Relaxed structures: Pm-3m SrHg(110) on Im-3m W(110)

2 cells of SrHg(110) on 6 of W(110), with [1-10] along [1-1-1]; the film is strained by −2.0% and −2.0% in the plane and +1.4% along its normal. The learned potential PET-MAD placed the film on the substrate, for up to three pairs of terminations. DFT then relaxed up to 6 Å on each side of the interface, with the rest of the substrate held and the rest of the film rigid, and the same atoms of each slab alone.

The interface (10 Hg, 10 Sr and 36 W atoms), relaxed in r2SCAN+rVV10:
56
Lattice="-5.4713 0 0 0 -7.7376 0 0 0 38.4" pbc="T T F"
W -4.559 -6.445 6.62
W -1.823 -6.445 6.62
W -5.47 -3.866 6.62
W -2.735 -3.866 6.62
W -3.647 -1.287 6.62
W -0.911 -1.287 6.62
W -5.47 -7.736 8.771
W -2.734 -7.736 8.771
W -3.646 -5.157 8.771
W -0.911 -5.157 8.771
W -4.558 -2.578 8.771
W -1.823 -2.578 8.771
W -4.559 -6.448 10.999
W -1.824 -6.448 10.999
W -2.736 -3.869 10.999
W 0 -3.869 10.999
W -3.647 -1.29 10.999
W -0.912 -1.29 10.999
W -3.646 -5.156 13.232
W -0.911 -5.159 13.233
W -4.561 -2.579 13.233
W -1.826 -2.582 13.232
W -2.736 0 13.229
W 0 0 13.23
W -4.552 -6.445 15.468
W -1.834 -6.44 15.475
W -2.736 -3.869 15.472
W 0 -3.868 15.47
W -3.638 -1.297 15.475
W -0.92 -1.292 15.468
W 0 0 17.569
W -3.683 -5.162 17.68
W -0.925 -5.187 17.658
W -1.787 -2.575 17.68
W -4.545 -2.55 17.658
W -2.736 0 17.74
Hg -2.637 -5.877 20.239
Hg -2.829 -1.856 20.24
Sr -5.468 -7.735 20.621
Sr -5.468 -3.867 20.559
Sr -2.732 -7.735 23.245
Sr -2.732 -3.866 23.21
Hg -0.02 -5.797 23.357
Hg -5.443 -1.935 23.357
Sr -5.467 -7.735 26.046
Hg -2.731 -5.801 26.046
Sr -5.467 -3.866 26.046
Hg -2.731 -1.932 26.046
Sr -2.731 -7.737 28.824
Sr -2.731 -3.868 28.824
Hg -5.464 -5.797 28.951
Hg -5.464 -1.929 28.951
Hg -2.732 -5.804 31.529
Hg -2.732 -1.935 31.529
Sr -5.465 -7.736 31.762
Sr -5.465 -3.867 31.762

The strained slab of Pm-3m SrHg(110) alone (10 Hg and 10 Sr atoms), relaxed in r2SCAN+rVV10:
20
Lattice="-5.4713 0 0 0 -7.7376 0 0 0 25.6" pbc="T T F"
Sr -5.459 -7.733 7.121
Sr -5.459 -3.864 7.12
Hg -2.723 -5.799 7.48
Hg -2.723 -1.93 7.48
Hg -5.46 -5.798 9.908
Hg -5.459 -1.93 9.908
Sr -2.724 -7.733 10.091
Sr -2.724 -3.864 10.091
Sr -5.46 -7.733 12.806
Hg -2.724 -5.799 12.806
Sr -5.46 -3.865 12.806
Hg -2.724 -1.93 12.806
Sr -2.725 -7.735 15.584
Sr -2.725 -3.866 15.584
Hg -5.457 -5.795 15.711
Hg -5.457 -1.927 15.711
Hg -2.726 -5.802 18.289
Hg -2.726 -1.933 18.289
Sr -5.458 -7.734 18.523
Sr -5.458 -3.865 18.523
